Relaxed crystal structures

Cu2MgI4 (I-42m), relaxed in r2SCAN+rVV10:
{"group": "I-42m", "cell": {"a": 6.051, "c": 12.09}, "sites": [["Cu", "4d", 0, 0.5, 0.25], ["Mg", "2a", 0, 0, 0], ["I", "8i", 0.2356, 0.2356, 0.3728]]}

K2MgI4 (P21), relaxed in r2SCAN+rVV10:
{"group": "P2_1", "cell": {"a": 7.857, "b": 8.148, "c": 9.246, "beta": 93.39}, "sites": [["K", "2a", 0.3079, 0.2229, 0.5529], ["K", "2a", 0.7101, 0.23, 0.0732], ["Mg", "2a", 0.1807, 0.7556, 0.311], ["I", "2a", 0.1045, 0.8092, 0.5882], ["I", "2a", 0.9063, 0.7717, 0.1202], ["I", "2a", 0.4084, -0.0055, 0.2401], ["I", "2a", 0.3781, 0.489, 0.2551]]}

K2ZnI4 (P21), relaxed in r2SCAN+rVV10:
{"group": "P2_1", "cell": {"a": 7.763, "b": 8.093, "c": 9.317, "beta": 107.73}, "sites": [["K", "2a", 0.2259, 0.225, 0.5562], ["K", "2a", 0.2544, 0.2204, 0.0643], ["Zn", "2a", 0.2193, 0.7685, 0.3017], ["I", "2a", 0.407, 0.8002, 0.5848], ["I", "2a", 0.4132, 0.794, 0.1176], ["I", "2a", 0.9708, 1.0014, 0.2354], ["I", "2a", 0.0298, 0.4966, 0.2516]]}

K2BaI4 (I-42d), relaxed in r2SCAN+rVV10:
{"group": "I-42d", "cell": {"a": 10.485, "c": 10.439}, "sites": [["K", "8d", 0.3804, 0.25, 0.125], ["Ba", "4a", 0, 0, 0], ["I", "16e", 0.0675, 0.3207, 0.9487]]}

Li2MgI4 (I-4), relaxed in r2SCAN+rVV10:
{"group": "I-4", "cell": {"a": 6.26, "c": 12.62}, "sites": [["Mg", "2a", 0, 0, 0], ["Li", "2b", 0, 0, 0.5], ["Li", "2c", 0, 0.5, 0.25], ["I", "8g", 0.2569, 0.2405, 0.1289]]}

Li2CaI4 (I-4), relaxed in r2SCAN+rVV10:
{"group": "I-4", "cell": {"a": 6.566, "c": 12.558}, "sites": [["Ca", "2a", 0, 0, 0], ["Li", "2b", 0, 0, 0.5], ["Li", "2c", 0, 0.5, 0.25], ["I", "8g", 0.2689, 0.2639, 0.1349]]}

Li2SrI4 (I-42m), relaxed in r2SCAN+rVV10:
{"group": "I-42m", "cell": {"a": 7.491, "c": 8.484}, "sites": [["Li", "4d", 0, 0.5, 0.25], ["Sr", "2a", 0, 0, 0], ["I", "8i", 0.2846, 0.2846, 0.1466]]}

Li2CaI4 (Pmn21), relaxed in r2SCAN+rVV10:
{"group": "Pmn2_1", "cell": {"a": 4.44, "b": 15.472, "c": 7.277}, "sites": [["Ca", "2a", 0, 0.8776, 0.25], ["Li", "2a", 0, 0.5453, 0.1564], ["Li", "2a", 0, 0.7082, 0.6601], ["I", "2a", 0, 0.7104, 0.0274], ["I", "2a", 0, 0.1986, 0.0152], ["I", "2a", 0, 0.0428, 0.5073], ["I", "2a", 0, 0.5434, 0.5338]]}

K2SrI4 (I-42d), relaxed in r2SCAN+rVV10:
{"group": "I-42d", "cell": {"a": 10.24, "c": 10.492}, "sites": [["K", "8d", 0.3853, 0.25, 0.125], ["Sr", "4a", 0, 0, 0], ["I", "16e", 0.0652, 0.3133, 0.95]]}

Rb2BaI4 (I-42d), relaxed in r2SCAN+rVV10:
{"group": "I-42d", "cell": {"a": 10.608, "c": 10.758}, "sites": [["Rb", "8d", 0.3833, 0.25, 0.125], ["Ba", "4a", 0, 0, 0], ["I", "16e", 0.0702, 0.3195, 0.9551]]}

Tl2ZnI4 (P21), relaxed in r2SCAN+rVV10:
{"group": "P2_1", "cell": {"a": 7.706, "b": 8.009, "c": 9.213, "beta": 107.6}, "sites": [["Tl", "2a", 0.2322, 0.225, 0.5566], ["Tl", "2a", 0.2505, 0.2148, 0.0646], ["Zn", "2a", 0.2159, 0.7703, 0.3005], ["I", "2a", 0.4043, 0.801, 0.5865], ["I", "2a", 0.4123, 0.7939, 0.1149], ["I", "2a", 0.9656, 0.005, 0.2321], ["I", "2a", 0.0244, 0.4963, 0.2487]]}

K2BaI4 (Pbam), relaxed in r2SCAN+rVV10:
{"group": "Pbam", "cell": {"a": 8.794, "b": 14.459, "c": 5.115}, "sites": [["Ba", "2a", 0, 0, 0], ["K", "4h", 0.0891, 0.3134, 0.5], ["I", "4h", 0.2523, 0.0447, 0.5], ["I", "4g", 0.3602, 0.2811, 0]]}

K2BaI4 (Cc), relaxed in r2SCAN+rVV10:
{"group": "Cc", "cell": {"a": 10.504, "b": 14.841, "c": 9.045, "beta": 125.3}, "sites": [["Ba", "4a", 0.9375, 0.816, 0.375], ["K", "4a", 0.3207, 0.9396, 0.132], ["K", "4a", 0.7437, 0.1231, 0.2363], ["I", "4a", -0.0018, -0.006, 0.1354], ["I", "4a", 0.6138, 0.743, 0.354], ["I", "4a", 0.8188, 0.3155, 0.4975], ["I", "4a", 0.5743, 0.9204, 0.0026]]}
